Relaxed structures: P4/nmm InBi(001) on Fd-3m YNi2(100)

5 cells of InBi(001) on 5 of YNi2(100), with [1-20] along [01-3]; the film is strained by +3.2% and +3.2% in the plane and −6.8% along its normal. The learned potential PET-MAD placed the film on the substrate, for up to three pairs of terminations. DFT then relaxed up to 6 Å on each side of the interface, with the rest of the substrate held and the rest of the film rigid, and the same atoms of each slab alone.

The interface (30 Bi, 30 In, 70 Ni and 35 Y atoms), relaxed in r2SCAN+rVV10:
165
Lattice="5.0211 10.0423 0 -10.0423 5.0211 0 0 0 40.32" pbc="T T F"
Ni -7.528 3.786 7.084
Ni -2.507 3.786 7.084
Ni -7.53 6.259 7.087
Ni -2.509 6.259 7.087
Ni 2.512 6.259 7.087
Ni -7.528 8.807 7.084
Ni -2.507 8.807 7.084
Ni 2.514 8.807 7.084
Ni -2.509 11.28 7.087
Ni 2.512 11.28 7.087
Y 0.001 0 7.399
Y -5.021 5.021 7.399
Y 0.001 5.021 7.399
Y -5.021 10.042 7.399
Y 0.001 10.042 7.399
Ni -3.79 2.511 8.662
Ni -1.227 2.511 8.66
Ni 1.231 2.511 8.662
Ni -6.248 7.532 8.66
Ni -3.79 7.532 8.662
Ni -1.227 7.532 8.66
Ni 1.231 7.532 8.662
Ni -6.248 12.553 8.66
Ni -3.79 12.553 8.662
Ni -1.227 12.553 8.66
Y -7.529 5.019 9.454
Y -2.508 5.019 9.454
Y -7.529 10.04 9.454
Y -2.508 10.04 9.454
Y 2.513 10.04 9.454
Ni 0.001 1.236 10.357
Ni -5.019 3.783 10.358
Ni 0.002 3.783 10.358
Ni -5.02 6.257 10.357
Ni 0.001 6.257 10.357
Ni -5.019 8.804 10.358
Ni 0.002 8.804 10.358
Ni -5.02 11.278 10.357
Ni 0.001 11.278 10.357
Ni -5.019 13.825 10.358
Y -2.51 2.508 11.233
Y -7.532 7.53 11.233
Y -2.51 7.53 11.233
Y 2.511 7.53 11.233
Y -2.51 12.551 11.233
Ni -8.787 5.021 12.126
Ni -6.276 5.021 12.126
Ni -3.766 5.021 12.126
Ni -1.255 5.021 12.126
Ni 1.255 5.021 12.126
Ni -6.276 10.042 12.126
Ni -3.766 10.042 12.126
Ni -1.255 10.042 12.126
Ni 1.255 10.042 12.126
Ni 3.766 10.042 12.126
Y -0.001 2.5 13.016
Y -5.016 7.527 13.015
Y 0.01 7.551 13.016
Y 0.001 12.543 13.016
Y -5.019 12.566 13.017
Ni -7.541 3.78 13.894
Ni -2.529 3.779 13.887
Ni -7.547 6.266 13.89
Ni -2.514 6.263 13.894
Ni 2.528 6.268 13.909
Ni -7.518 8.805 13.88
Ni -2.484 8.795 13.892
Ni 2.532 8.794 13.922
Ni -2.495 11.281 13.883
Ni 2.515 11.286 13.914
Y -5.088 5.016 14.798
Y -0.001 5.041 14.774
Y 0.067 10.042 14.829
Y 4.978 10.029 14.832
Y -4.986 10.056 14.772
Ni -3.801 2.494 15.622
Ni -1.323 2.521 15.64
Ni 1.227 2.539 15.58
Ni -6.307 7.549 15.626
Ni -3.761 7.512 15.615
Ni 1.282 7.551 15.642
Ni -1.335 12.549 15.645
Ni -3.708 12.573 15.629
Ni -1.304 7.503 15.66
Ni 3.74 7.526 15.7
Y -2.528 4.922 16.668
Y -7.467 9.991 16.686
Y -2.444 9.964 16.708
Y -7.543 5.276 16.797
Y 2.545 10.088 16.967
Ni -0.064 1.382 17.288
Ni -5.166 3.732 17.263
Ni 0.001 3.785 17.268
Ni -0.012 6.31 17.277
Ni -5.014 6.357 17.322
Ni -5.025 8.741 17.283
Ni -0.002 8.713 17.317
Ni -4.877 11.3 17.271
Ni -0.071 11.373 17.32
Ni -4.939 13.742 17.305
Y -2.18 12.646 18.946
Y -1.819 7.348 19.09
Y -6.289 12.245 19.245
Y -1.274 2.87 19.438
Bi -4.239 4.902 19.394
Bi 1.029 5.155 19.412
Bi -9.458 5.103 19.472
Y -6.392 7.695 19.51
Bi -4.026 9.889 19.477
Bi 0.4 10.071 19.55
In -6.912 4.837 21.639
In -0.534 12.229 21.826
In -3.787 6.807 21.852
In 2.559 8.621 21.859
In 0.553 2.148 22.044
In -1.047 4.928 21.969
In -1.281 8.599 22.015
In -7.004 10.548 22.013
In -4.314 12.403 21.967
In -2.513 1.581 22.254
Bi -6.555 7.677 22.9
Bi -3.77 4.182 23.5
Bi 0.654 6.797 23.594
Bi 4.871 9.77 23.749
Bi -2.325 10.798 23.696
Bi 0.092 3.353 24.987
Bi -6.938 4.357 24.987
Bi -2.921 7.37 24.987
Bi 1.096 10.382 24.987
Bi -5.933 11.386 24.987
In -1.922 1.848 26.809
In 2.095 4.861 26.809
In -1.419 5.361 26.814
In -4.934 5.865 26.809
In -8.448 6.365 26.814
In 2.598 8.374 26.814
In -0.917 8.878 26.809
In -4.432 9.378 26.814
In -0.415 12.391 26.814
In -3.93 12.895 26.809
Bi -3.426 3.858 28.639
Bi 0.591 6.87 28.639
Bi -6.439 7.875 28.639
Bi 4.608 9.883 28.639
Bi -2.422 10.887 28.639
Bi 0.097 3.352 29.816
Bi -6.932 4.356 29.816
Bi -2.915 7.369 29.816
Bi 1.101 10.381 29.816
Bi -5.928 11.385 29.816
In -1.92 1.853 31.629
In 2.097 4.866 31.629
In -1.409 5.367 31.634
In -4.932 5.87 31.629
In -8.438 6.371 31.634
In 2.608 8.379 31.634
In -0.915 8.883 31.629
In -4.421 9.383 31.634
In -0.404 12.396 31.634
In -3.928 12.9 31.629
Bi -3.424 3.869 33.349
Bi 0.593 6.881 33.349
Bi -6.437 7.886 33.349
Bi 4.609 9.894 33.349
Bi -2.42 10.898 33.349

The strained slab of P4/nmm InBi(001) alone (30 Bi and 30 In atoms), relaxed in r2SCAN+rVV10:
60
Lattice="5.0211 10.0423 0 -10.0423 5.0211 0 0 0 26.88" pbc="T T F"
Bi 0.101 3.373 6.746
Bi -6.929 4.377 6.746
Bi -2.912 7.39 6.746
Bi 1.105 10.402 6.746
Bi -5.925 11.406 6.746
In -1.907 1.865 8.495
In 2.11 4.878 8.496
In -1.407 5.38 8.496
In -4.92 5.882 8.496
In -8.436 6.385 8.497
In 2.61 8.393 8.497
In -0.903 8.895 8.496
In -4.419 9.398 8.497
In -0.402 12.41 8.496
In -3.916 12.912 8.496
Bi -3.414 3.873 10.345
Bi 0.602 6.885 10.345
Bi -6.427 7.89 10.345
Bi 4.619 9.899 10.345
Bi -2.41 10.903 10.345
Bi 0.102 3.371 11.625
Bi -6.928 4.376 11.625
Bi -2.911 7.388 11.625
Bi 1.106 10.401 11.625
Bi -5.924 11.405 11.625
In -1.912 1.867 13.447
In 2.105 4.88 13.447
In -4.925 5.884 13.447
In -0.908 8.896 13.447
In -3.92 12.913 13.447
In -1.409 5.38 13.452
In -8.439 6.384 13.452
In 2.608 8.393 13.452
In -4.422 9.397 13.452
In -0.405 12.41 13.452
Bi -3.416 3.876 15.277
Bi 0.601 6.889 15.277
Bi -6.429 7.893 15.277
Bi 4.617 9.902 15.277
Bi -2.412 10.906 15.277
Bi 0.107 3.37 16.454
Bi -6.923 4.375 16.454
Bi -2.906 7.387 16.454
Bi 1.111 10.4 16.454
Bi -5.918 11.404 16.454
In -1.91 1.872 18.267
In 2.107 4.885 18.267
In -1.399 5.385 18.272
In -4.922 5.889 18.267
In -8.428 6.389 18.272
In 2.618 8.398 18.272
In -0.905 8.902 18.267
In -4.412 9.402 18.272
In -0.395 12.415 18.272
In -3.918 12.918 18.267
Bi -3.415 3.887 19.987
Bi 0.602 6.9 19.987
Bi -6.427 7.904 19.987
Bi 4.619 9.913 19.987
Bi -2.41 10.917 19.987

The interface (30 Bi, 30 In, 70 Ni and 35 Y atoms), relaxed in r2SCAN+rVV10:
165
Lattice="5.0211 10.0423 0 -10.0423 5.0211 0 0 0 40.32" pbc="T T F"
Y 0.005 2.504 7.115
Y -5.016 7.525 7.115
Y 0.005 7.525 7.115
Y -5.016 12.546 7.115
Y 0.005 12.546 7.115
Ni -7.529 3.778 8.154
Ni -2.508 3.778 8.154
Ni -7.529 6.256 8.158
Ni -2.507 6.255 8.158
Ni 2.514 6.255 8.158
Ni -7.529 8.799 8.154
Ni -2.508 8.799 8.154
Ni 2.513 8.799 8.154
Ni -2.507 11.277 8.158
Ni 2.514 11.277 8.158
Y -5.021 5.015 9.006
Y 0.001 5.015 9.006
Y -5.021 10.036 9.006
Y 0.001 10.036 9.006
Y -5.021 15.057 9.006
Ni -3.793 2.509 9.791
Ni -1.231 2.509 9.792
Ni 1.228 2.509 9.791
Ni -6.252 7.53 9.792
Ni -3.793 7.53 9.791
Ni -1.231 7.53 9.792
Ni 1.228 7.53 9.791
Ni -6.252 12.551 9.792
Ni -3.793 12.551 9.791
Ni -1.231 12.551 9.792
Y -7.531 5.021 10.743
Y -2.51 5.021 10.743
Y 2.512 5.021 10.743
Y -2.51 10.043 10.743
Y 2.512 10.043 10.743
Ni 0.001 1.257 11.601
Ni -5.02 3.762 11.599
Ni 0.001 3.762 11.599
Ni -5.021 6.278 11.601
Ni 0.001 6.278 11.601
Ni -5.02 8.783 11.599
Ni 0.001 8.783 11.599
Ni -5.021 11.299 11.601
Ni 0.001 11.299 11.601
Ni -5.02 13.804 11.599
Y -2.511 2.511 12.482
Y -7.532 7.532 12.482
Y -2.511 7.532 12.482
Y 2.511 7.532 12.482
Y -2.511 12.553 12.482
Ni -8.787 5.021 13.37
Ni -6.276 5.021 13.37
Ni -3.766 5.021 13.37
Ni -1.255 5.021 13.37
Ni 1.255 5.021 13.37
Ni -6.276 10.042 13.37
Ni -3.766 10.042 13.37
Ni -1.255 10.042 13.37
Ni 1.255 10.042 13.37
Ni 3.766 10.042 13.37
Y -0.006 2.466 14.284
Y -5.03 7.559 14.281
Y 0.008 7.59 14.262
Y 0.003 12.504 14.282
Y -5.032 12.569 14.272
Ni -7.558 3.829 15.112
Ni -2.489 6.242 15.143
Ni 2.546 6.229 15.113
Ni -7.559 6.25 15.114
Ni -7.508 8.792 15.104
Ni -2.463 8.759 15.115
Ni 2.47 8.778 15.112
Ni -2.475 11.36 15.08
Ni -2.524 3.774 15.15
Ni 2.459 11.289 15.162
Y 0.051 5.046 16.025
Y -5.031 4.987 16.088
Y 4.795 10.03 16.213
Y -4.69 10.09 16.199
Y -0.09 10.026 16.302
Ni 1.244 2.492 16.789
Ni -6.277 7.479 16.776
Ni -3.731 7.486 16.821
Ni 1.316 7.49 16.833
Ni 3.738 7.48 16.821
Ni -3.792 12.679 16.793
Ni -1.314 12.658 16.842
Ni -3.818 2.521 16.883
Ni -1.273 2.553 16.857
Ni -1.201 7.473 16.859
Y -7.473 9.855 17.884
Y -2.387 4.991 18.019
Y -7.571 5.117 18.116
Ni -5.021 6.332 18.503
Ni -5.147 8.68 18.525
Ni 0.029 1.406 18.604
Ni 0.056 3.736 18.555
Ni 0.11 6.323 18.644
Ni -5.117 11.271 18.585
Ni -0.285 11.305 18.581
Ni -5.072 13.813 18.609
Ni -5.064 3.714 18.654
Ni 0.213 8.737 18.66
Y 2.393 10.806 18.69
Y -2.499 8.83 18.897
Bi -2.743 12.106 19.193
Bi 2.617 7.651 19.361
Bi -7.027 7.473 20.185
In -1.481 3.085 20.625
Bi -3.983 5.277 20.601
In 1.134 4.913 20.718
Bi 0.06 0.139 20.834
In -4.983 9.861 20.807
In -1.133 6.789 20.908
In -0.144 10.032 20.856
In -5.947 3.175 21.344
In -4.072 12.591 22.29
Bi -3.491 1.813 22.548
Bi -2.578 8.933 22.485
In 2.437 8.964 22.796
Bi -6.841 11.052 22.799
In -5.003 6.964 22.951
In -8.856 7.238 22.989
Bi -0.702 4.636 23.179
Bi -7.125 4.747 23.603
Bi -0.752 0.575 24.957
Bi -3.765 4.592 24.957
Bi 0.252 7.605 24.957
Bi -6.777 8.609 24.957
Bi -2.76 11.621 24.957
In -2.263 2.584 26.784
In -5.778 3.087 26.779
In 1.754 5.596 26.784
In -1.761 6.1 26.779
In -5.276 6.601 26.784
In -8.791 7.104 26.779
In 2.256 9.113 26.779
In -1.259 9.613 26.784
In -4.774 10.117 26.779
In -4.271 13.63 26.784
Bi -0.253 4.093 28.609
Bi -7.283 5.097 28.609
Bi -3.266 8.11 28.609
Bi 0.751 11.122 28.609
Bi -6.279 12.126 28.609
Bi -0.747 0.574 29.786
Bi -3.759 4.591 29.786
Bi 0.258 7.604 29.786
Bi -6.772 8.608 29.786
Bi -2.755 11.621 29.786
In -2.253 2.589 31.604
In -5.776 3.092 31.599
In 1.764 5.601 31.604
In -1.759 6.105 31.599
In -5.265 6.606 31.604
In -8.789 7.109 31.599
In 2.258 9.118 31.599
In -1.248 9.618 31.604
In -4.772 10.122 31.599
In -4.261 13.635 31.604
Bi -0.251 4.104 33.319
Bi -7.281 5.108 33.319
Bi -3.264 8.121 33.319
Bi 0.753 11.133 33.319
Bi -6.277 12.137 33.319
